Relaxed structures: P4/mmm MnGa(001) on P-3m1 Sm2O2S(01-11)

8 cells of MnGa(001) on 2 of Sm2O2S(01-11), with [110] along [2-1-10]; the film is strained by −0.5% and −3.9% in the plane and +2.4% along its normal. The learned potential PET-MAD placed the film on the substrate, for up to three pairs of terminations. DFT then relaxed up to 6 Å on each side of the interface, with the rest of the substrate held and the rest of the film rigid, and the same atoms of each slab alone.

The interface (32 Ga, 32 Mn, 24 O, 12 S and 24 Sm atoms), relaxed in r2SCAN+rVV10:
124
Lattice="3.8919 0 0 0 15.0358 0 0 0 44.8" pbc="T T F"
O 0 3.267 6.923
O 1.946 10.785 6.923
Sm 1.944 2.297 7.464
S 1.947 7.441 7.464
Sm 3.89 9.815 7.464
S 0.002 14.959 7.464
Sm 3.891 5.283 7.854
Sm 1.945 12.801 7.854
O 1.946 4.319 8.53
O 0 11.837 8.53
O 1.948 1.729 9.621
O 0.002 9.246 9.621
Sm 0 0.71 10.27
Sm 1.946 8.228 10.27
S 3.89 6.01 10.502
S 1.944 13.528 10.502
Sm 1.947 3.784 10.67
Sm 0.002 11.302 10.67
O 0.002 2.792 11.325
O 1.948 10.31 11.325
O 0 0.251 12.475
O 1.946 7.769 12.475
Sm 0 6.726 13.209
Sm 1.946 14.244 13.209
S 1.946 4.533 13.366
S 0 12.051 13.366
Sm 0 2.341 13.523
Sm 1.946 9.858 13.523
O 1.946 1.298 14.257
O 0 8.816 14.257
O 0 6.258 15.488
O 1.946 13.775 15.488
Sm 1.946 5.215 16.222
Sm 0 12.733 16.222
S 0 3.022 16.379
S 1.946 10.54 16.379
Sm 1.946 0.83 16.536
Sm 0 8.347 16.536
O 1.946 7.305 17.27
O 0 14.823 17.27
O 1.957 4.741 18.477
O 0.014 12.257 18.476
Sm 0.017 3.695 19.19
Sm 1.957 11.21 19.19
S 1.973 1.506 19.39
S 0.001 9.023 19.393
Sm 1.95 6.845 19.527
Sm 0.024 14.363 19.524
O 0.005 5.801 20.198
O 1.97 13.319 20.194
O 0.055 3.226 21.454
O 1.94 10.744 21.455
Sm 2.001 2.202 22.239
Sm 3.885 9.722 22.246
Sm 0.055 5.306 22.431
Sm 1.943 12.826 22.426
S 0.089 15.007 22.442
S 1.907 7.486 22.451
O 1.98 4.341 23.328
O 0.022 11.871 23.326
Mn 0.978 7.354 24.869
Mn 1.024 14.879 24.852
Mn 1.069 3.47 25.023
Mn 0.933 10.982 25.021
Mn 2.862 5.354 25.121
Mn 3.034 12.872 25.111
Mn 2.999 1.644 25.191
Mn 2.896 9.158 25.195
Ga 1.035 1.612 26.91
Ga 2.972 3.511 26.927
Ga 0.965 5.406 26.87
Ga 2.924 7.247 26.872
Ga 0.97 9.133 26.912
Ga 2.925 11.031 26.924
Ga 1.041 12.925 26.864
Ga 2.975 14.765 26.866
Mn 2.965 1.612 28.729
Mn 2.942 5.387 28.729
Mn 2.934 9.132 28.73
Mn 2.959 12.906 28.727
Mn 1.014 3.513 28.753
Mn 0.991 7.256 28.77
Mn 0.994 11.034 28.753
Mn 1.017 14.773 28.769
Ga 1.004 1.623 30.59
Ga 2.95 3.503 30.59
Ga 1.004 5.382 30.59
Ga 2.95 7.262 30.59
Ga 1.004 9.141 30.59
Ga 2.95 11.021 30.59
Ga 1.004 12.9 30.59
Ga 2.95 14.78 30.59
Mn 2.95 1.623 32.455
Mn 1.004 3.503 32.455
Mn 2.95 5.382 32.455
Mn 1.004 7.262 32.455
Mn 2.95 9.141 32.455
Mn 1.004 11.021 32.455
Mn 2.95 12.9 32.455
Mn 1.004 14.78 32.455
Ga 1.004 1.623 34.32
Ga 2.95 3.503 34.32
Ga 1.004 5.382 34.32
Ga 2.95 7.262 34.32
Ga 1.004 9.141 34.32
Ga 2.95 11.021 34.32
Ga 1.004 12.9 34.32
Ga 2.95 14.78 34.32
Mn 2.95 1.623 36.185
Mn 1.004 3.503 36.185
Mn 2.95 5.382 36.185
Mn 1.004 7.262 36.185
Mn 2.95 9.141 36.185
Mn 1.004 11.021 36.185
Mn 2.95 12.9 36.185
Mn 1.004 14.78 36.185
Ga 1.004 1.623 38.05
Ga 2.95 3.503 38.05
Ga 1.004 5.382 38.05
Ga 2.95 7.262 38.05
Ga 1.004 9.141 38.05
Ga 2.95 11.021 38.05
Ga 1.004 12.9 38.05
Ga 2.95 14.78 38.05

The strained slab of P4/mmm MnGa(001) alone (32 Ga and 32 Mn atoms), relaxed in r2SCAN+rVV10:
64
Lattice="3.8919 0 0 0 15.0358 0 0 0 26.88" pbc="T T F"
Mn 2.967 1.618 6.915
Mn 1.021 3.498 6.915
Mn 2.967 5.377 6.915
Mn 1.021 7.257 6.915
Mn 2.967 9.136 6.915
Mn 1.021 11.016 6.915
Mn 2.967 12.895 6.915
Mn 1.021 14.775 6.915
Ga 1.021 1.618 8.793
Ga 2.967 3.498 8.793
Ga 1.021 5.377 8.793
Ga 2.967 7.257 8.793
Ga 1.021 9.136 8.793
Ga 2.967 11.016 8.793
Ga 1.021 12.895 8.793
Ga 2.967 14.775 8.793
Mn 2.967 1.618 10.649
Mn 1.021 3.498 10.649
Mn 2.967 5.377 10.649
Mn 1.021 7.257 10.649
Mn 2.967 9.136 10.649
Mn 1.021 11.016 10.649
Mn 2.967 12.895 10.649
Mn 1.021 14.775 10.649
Ga 1.021 1.618 12.508
Ga 2.967 3.498 12.508
Ga 1.021 5.377 12.508
Ga 2.967 7.257 12.508
Ga 1.021 9.136 12.508
Ga 2.967 11.016 12.508
Ga 1.021 12.895 12.508
Ga 2.967 14.775 12.508
Mn 2.967 1.618 14.372
Mn 1.021 3.498 14.372
Mn 2.967 5.377 14.372
Mn 1.021 7.257 14.372
Mn 2.967 9.136 14.372
Mn 1.021 11.016 14.372
Mn 2.967 12.895 14.372
Mn 1.021 14.775 14.372
Ga 1.021 1.618 16.237
Ga 2.967 3.498 16.237
Ga 1.021 5.377 16.237
Ga 2.967 7.257 16.237
Ga 1.021 9.136 16.237
Ga 2.967 11.016 16.237
Ga 1.021 12.895 16.237
Ga 2.967 14.775 16.237
Mn 2.967 1.618 18.102
Mn 1.021 3.498 18.102
Mn 2.967 5.377 18.102
Mn 1.021 7.257 18.102
Mn 2.967 9.136 18.102
Mn 1.021 11.016 18.102
Mn 2.967 12.895 18.102
Mn 1.021 14.775 18.102
Ga 1.021 1.618 19.967
Ga 2.967 3.498 19.967
Ga 1.021 5.377 19.967
Ga 2.967 7.257 19.967
Ga 1.021 9.136 19.967
Ga 2.967 11.016 19.967
Ga 1.021 12.895 19.967
Ga 2.967 14.775 19.967

The interface (32 Ga, 32 Mn, 24 O, 12 S and 24 Sm atoms), relaxed in r2SCAN+rVV10:
124
Lattice="3.8919 0 0 0 15.0358 0 0 0 44.8" pbc="T T F"
O 0 3.267 6.84
O 1.946 10.785 6.84
Sm 1.944 2.297 7.38
S 1.947 7.441 7.381
Sm 3.89 9.815 7.38
S 0.002 14.959 7.381
Sm 3.891 5.283 7.771
Sm 1.945 12.801 7.771
O 1.946 4.319 8.446
O 0 11.837 8.446
O 1.948 1.729 9.538
O 0.002 9.246 9.538
Sm 0 0.71 10.187
Sm 1.946 8.228 10.187
S 3.89 6.01 10.419
S 1.944 13.528 10.419
Sm 1.947 3.784 10.586
Sm 0.002 11.302 10.586
O 0.002 2.792 11.241
O 1.948 10.31 11.241
O 0 0.251 12.391
O 1.946 7.769 12.391
Sm 0 6.726 13.125
Sm 1.946 14.244 13.125
S 1.946 4.533 13.283
S 0 12.051 13.283
Sm 0 2.341 13.44
Sm 1.946 9.858 13.44
O 1.946 1.298 14.174
O 0 8.816 14.174
O 0 6.258 15.404
O 1.946 13.775 15.404
Sm 1.946 5.215 16.138
Sm 0 12.733 16.138
S 0 3.022 16.295
S 1.946 10.54 16.295
Sm 1.946 0.83 16.452
Sm 0 8.347 16.452
O 1.946 7.305 17.186
O 0 14.823 17.186
O 1.945 4.704 18.375
O 3.891 12.288 18.403
Sm 3.891 3.685 19.12
Sm 1.945 11.215 19.104
S 3.891 9.047 19.251
S 1.945 1.5 19.38
Sm 1.945 6.832 19.395
Sm 3.891 14.362 19.464
O 3.891 5.786 20.063
O 1.945 13.328 20.175
O 1.944 10.713 21.323
O 3.89 3.295 21.426
S 1.944 7.542 22.075
Sm 3.89 9.599 22.099
Sm 1.944 2.354 22.25
Sm 3.89 5.473 22.319
Sm 1.944 12.72 22.391
S 3.89 15.016 22.512
O 1.944 4.605 23.136
O 3.89 11.681 23.129
Ga 1.943 9.207 24.944
Ga 1.943 5.26 25.007
Ga 3.889 7.309 25.024
Ga 3.889 11.17 25.02
Ga 3.889 14.836 25.015
Ga 3.889 3.301 25.142
Ga 1.943 1.658 25.197
Ga 1.943 13.035 25.348
Mn 3.889 5.34 26.741
Mn 1.943 7.268 26.775
Mn 3.889 9.169 26.814
Mn 1.943 11.049 26.86
Mn 3.889 1.616 27.033
Mn 1.943 3.495 26.974
Mn 3.889 12.984 26.95
Mn 1.943 14.874 26.968
Ga 1.943 5.432 28.705
Ga 3.889 7.268 28.68
Ga 1.943 9.147 28.696
Ga 3.889 11.026 28.727
Ga 1.943 12.913 28.745
Ga 1.943 1.658 28.803
Ga 3.889 3.56 28.759
Ga 3.889 14.793 28.798
Mn 3.889 1.647 30.595
Mn 1.943 3.527 30.595
Mn 3.889 5.406 30.595
Mn 1.943 7.286 30.595
Mn 3.889 9.165 30.595
Mn 1.943 11.044 30.595
Mn 3.889 12.924 30.595
Mn 1.943 14.804 30.595
Ga 1.943 1.647 32.46
Ga 3.889 3.527 32.46
Ga 1.943 5.406 32.46
Ga 3.889 7.286 32.46
Ga 1.943 9.165 32.46
Ga 3.889 11.044 32.46
Ga 1.943 12.924 32.46
Ga 3.889 14.804 32.46
Mn 3.889 1.647 34.325
Mn 1.943 3.527 34.325
Mn 3.889 5.406 34.325
Mn 1.943 7.286 34.325
Mn 3.889 9.165 34.325
Mn 1.943 11.044 34.325
Mn 3.889 12.924 34.325
Mn 1.943 14.804 34.325
Ga 1.943 1.647 36.19
Ga 3.889 3.527 36.19
Ga 1.943 5.406 36.19
Ga 3.889 7.286 36.19
Ga 1.943 9.165 36.19
Ga 3.889 11.044 36.19
Ga 1.943 12.924 36.19
Ga 3.889 14.804 36.19
Mn 3.889 1.647 38.054
Mn 1.943 3.527 38.054
Mn 3.889 5.406 38.054
Mn 1.943 7.286 38.054
Mn 3.889 9.165 38.054
Mn 1.943 11.044 38.054
Mn 3.889 12.924 38.054
Mn 1.943 14.804 38.054

The strained slab of P4/mmm MnGa(001) alone (32 Ga and 32 Mn atoms), relaxed in r2SCAN+rVV10:
64
Lattice="3.8919 0 0 0 15.0358 0 0 0 26.88" pbc="T T F"
Ga 1.945 1.638 6.907
Ga 3.891 3.518 6.907
Ga 1.945 5.397 6.907
Ga 3.891 7.277 6.907
Ga 1.945 9.156 6.907
Ga 3.891 11.036 6.907
Ga 1.945 12.915 6.907
Ga 3.891 14.795 6.907
Mn 3.891 1.638 8.78
Mn 1.945 3.518 8.78
Mn 3.891 5.397 8.78
Mn 1.945 7.277 8.78
Mn 3.891 9.156 8.78
Mn 1.945 11.036 8.78
Mn 3.891 12.915 8.78
Mn 1.945 14.795 8.78
Ga 1.945 1.638 10.651
Ga 3.891 3.518 10.651
Ga 1.945 5.397 10.651
Ga 3.891 7.277 10.651
Ga 1.945 9.156 10.651
Ga 3.891 11.036 10.651
Ga 1.945 12.915 10.651
Ga 3.891 14.795 10.651
Mn 3.891 1.638 12.508
Mn 1.945 3.518 12.508
Mn 3.891 5.397 12.508
Mn 1.945 7.277 12.508
Mn 3.891 9.156 12.508
Mn 1.945 11.036 12.508
Mn 3.891 12.915 12.508
Mn 1.945 14.795 12.508
Ga 1.945 1.638 14.372
Ga 3.891 3.518 14.372
Ga 1.945 5.397 14.372
Ga 3.891 7.277 14.372
Ga 1.945 9.156 14.372
Ga 3.891 11.036 14.372
Ga 1.945 12.915 14.372
Ga 3.891 14.795 14.372
Mn 3.891 1.638 16.237
Mn 1.945 3.518 16.237
Mn 3.891 5.397 16.237
Mn 1.945 7.277 16.237
Mn 3.891 9.156 16.237
Mn 1.945 11.036 16.237
Mn 3.891 12.915 16.237
Mn 1.945 14.795 16.237
Ga 1.945 1.638 18.102
Ga 3.891 3.518 18.102
Ga 1.945 5.397 18.102
Ga 3.891 7.277 18.102
Ga 1.945 9.156 18.102
Ga 3.891 11.036 18.102
Ga 1.945 12.915 18.102
Ga 3.891 14.795 18.102
Mn 3.891 1.638 19.967
Mn 1.945 3.518 19.967
Mn 3.891 5.397 19.967
Mn 1.945 7.277 19.967
Mn 3.891 9.156 19.967
Mn 1.945 11.036 19.967
Mn 3.891 12.915 19.967
Mn 1.945 14.795 19.967
